Relaxed surfaces of Cd5O12Hg5Ca2H2Cl2 (P21/m)

Miller indices refer to the conventional cell with roughly a = 6.1 Å, b = 3.5 Å, c = 42.1 Å, beta = 93.7°. A slab's termination, or an adsorbate's site, needn't be the most stable one. Unless it was free, the lattice is the bulk crystal's, which may come from another functional.

A (001) slab (4 Ca, 10 Cd, 4 Cl, 4 H, 10 Hg and 24 O atoms), relaxed in r2SCAN+rVV10 with the first 42 atoms held:
56
Lattice="3.5307 0 0 0 6.0878 0 0 0 54.9319" pbc="T T F"
Hg 0.883 1.29 12.415
Hg 2.648 4.364 12.589
O 0.883 1.685 14.332
O 2.648 4.759 14.508
Cd 2.648 0.72 15.469
Cd 0.883 3.685 15.629
O 2.648 2.669 16.534
Cl 0.883 5.788 17.191
H 2.648 2.61 17.494
H 2.648 5.769 19.093
Cl 0.883 2.673 19.386
O 2.648 5.745 20.054
Cd 0.883 4.751 20.994
Cd 2.648 1.635 21.075
O 2.648 3.666 22.118
O 0.883 0.685 22.198
Hg 0.883 0.544 24.141
Hg 2.648 3.568 24.075
O 2.648 3.459 26.024
O 0.883 0.406 26.081
Ca 0.883 2.448 27.203
Ca 2.648 5.482 27.219
O 2.648 1.423 28.375
O 0.883 4.453 28.385
Hg 2.648 1.983 30.248
Hg 0.883 5.019 30.257
O 2.648 2.531 32.13
O 0.883 5.572 32.136
Cd 0.883 1.523 33.254
Cd 2.648 4.565 33.261
O 2.648 0.515 34.379
O 0.883 3.557 34.384
Hg 2.648 1.069 36.258
Hg 0.883 4.105 36.266
O 2.648 1.635 38.13
O 0.883 4.664 38.14
Ca 0.883 0.605 39.296
Ca 2.648 3.64 39.312
O 2.648 5.682 40.434
O 0.883 2.628 40.491
Hg 0.883 2.52 42.44
Hg 2.648 5.543 42.373
H 0.883 3.059 7.465
Cl 2.648 5.938 7.8
O 0.883 2.969 8.424
Cd 2.648 1.951 9.382
Cd 0.883 4.934 9.508
O 0.883 0.896 10.483
O 2.648 3.954 10.655
O 2.648 5.408 44.336
O 0.883 2.412 44.409
Cd 2.648 1.349 45.512
Cd 0.883 4.443 45.472
O 0.883 0.352 46.504
Cl 2.648 3.418 47.148
H 0.883 0.322 47.466

A (001) slab (8 Ca, 20 Cd, 8 Cl, 8 H, 20 Hg and 48 O atoms), relaxed in r2SCAN+rVV10 with the first 60 atoms held:
112
Lattice="3.5307 0 0 0 6.0878 0 0 0 96.4425" pbc="T T F"
Ca 0.883 2.448 27.203
Ca 2.648 5.482 27.219
O 2.648 1.423 28.375
O 0.883 4.453 28.385
Hg 2.648 1.983 30.248
Hg 0.883 5.019 30.257
O 2.648 2.531 32.13
O 0.883 5.572 32.136
Cd 0.883 1.523 33.254
Cd 2.648 4.565 33.261
O 2.648 0.515 34.379
O 0.883 3.557 34.384
Hg 2.648 1.069 36.258
Hg 0.883 4.105 36.266
O 2.648 1.635 38.13
O 0.883 4.664 38.14
Ca 0.883 0.605 39.296
Ca 2.648 3.64 39.312
O 2.648 5.682 40.434
O 0.883 2.628 40.491
Hg 0.883 2.52 42.44
Hg 2.648 5.543 42.373
O 2.648 5.403 44.317
O 0.883 2.422 44.397
Cd 0.883 4.453 45.44
Cd 2.648 1.337 45.521
O 0.883 0.343 46.461
Cl 2.648 3.415 47.129
H 0.883 0.318 47.422
H 0.883 3.478 49.021
Cl 2.648 0.3 49.324
O 0.883 3.419 49.98
Cd 2.648 2.403 50.886
Cd 0.883 5.368 51.046
O 0.883 1.328 52.007
O 2.648 4.403 52.182
Hg 0.883 1.724 53.925
Hg 2.648 4.798 54.1
O 0.883 2.118 55.843
O 2.648 5.193 56.018
Cd 2.648 1.153 56.979
Cd 0.883 4.119 57.14
O 2.648 3.102 58.045
Cl 0.883 0.134 58.701
H 2.648 3.044 59.005
H 2.648 0.115 60.603
Cl 0.883 3.107 60.897
O 2.648 0.09 61.565
Cd 0.883 5.185 62.505
Cd 2.648 2.069 62.586
O 2.648 4.099 63.629
O 0.883 1.119 63.708
Hg 2.648 4.002 65.585
Hg 0.883 0.978 65.652
O 2.648 3.893 67.535
O 0.883 0.84 67.591
Ca 0.883 2.881 68.713
Ca 2.648 5.916 68.729
O 2.648 1.857 69.885
O 0.883 4.887 69.895
H 0.883 2.708 7.545
Cl 2.648 5.596 7.877
O 0.883 2.624 8.504
Cd 2.648 1.606 9.463
Cd 0.883 4.596 9.583
O 0.883 0.562 10.583
O 2.648 3.621 10.732
Hg 0.883 1.233 12.447
Hg 2.648 4.304 12.594
O 0.883 1.913 14.307
O 2.648 4.979 14.46
Cd 2.648 0.943 15.44
Cd 0.883 3.917 15.592
O 2.648 2.9 16.51
Cl 0.883 6.021 17.173
H 2.648 2.845 17.475
H 2.648 6.025 19.079
Cl 0.883 2.936 19.367
O 2.648 6.006 20.045
Cd 0.883 5.014 21.001
Cd 2.648 1.902 21.067
O 2.648 3.937 22.111
O 0.883 0.958 22.191
Hg 0.883 0.679 24.136
Hg 2.648 3.703 24.074
O 2.648 3.452 26.026
O 0.883 0.398 26.076
Hg 2.648 2.605 71.715
Hg 0.883 5.642 71.722
O 0.883 0.3 73.558
O 2.648 3.346 73.554
Cd 0.883 2.34 74.681
Cd 2.648 5.382 74.686
O 2.648 1.335 75.811
O 0.883 4.377 75.815
Hg 2.648 2.089 77.645
Hg 0.883 5.129 77.649
O 2.648 2.852 79.469
O 0.883 5.889 79.475
Ca 0.883 1.821 80.645
Ca 2.648 4.86 80.652
O 2.648 0.818 81.796
O 0.883 3.856 81.824
Hg 2.648 0.491 83.732
Hg 0.883 3.555 83.769
O 2.648 0.171 85.674
O 0.883 3.272 85.725
Cd 2.648 2.214 86.83
Cd 0.883 5.303 86.811
O 0.883 1.221 87.829
Cl 2.648 4.275 88.481
H 0.883 1.206 88.791
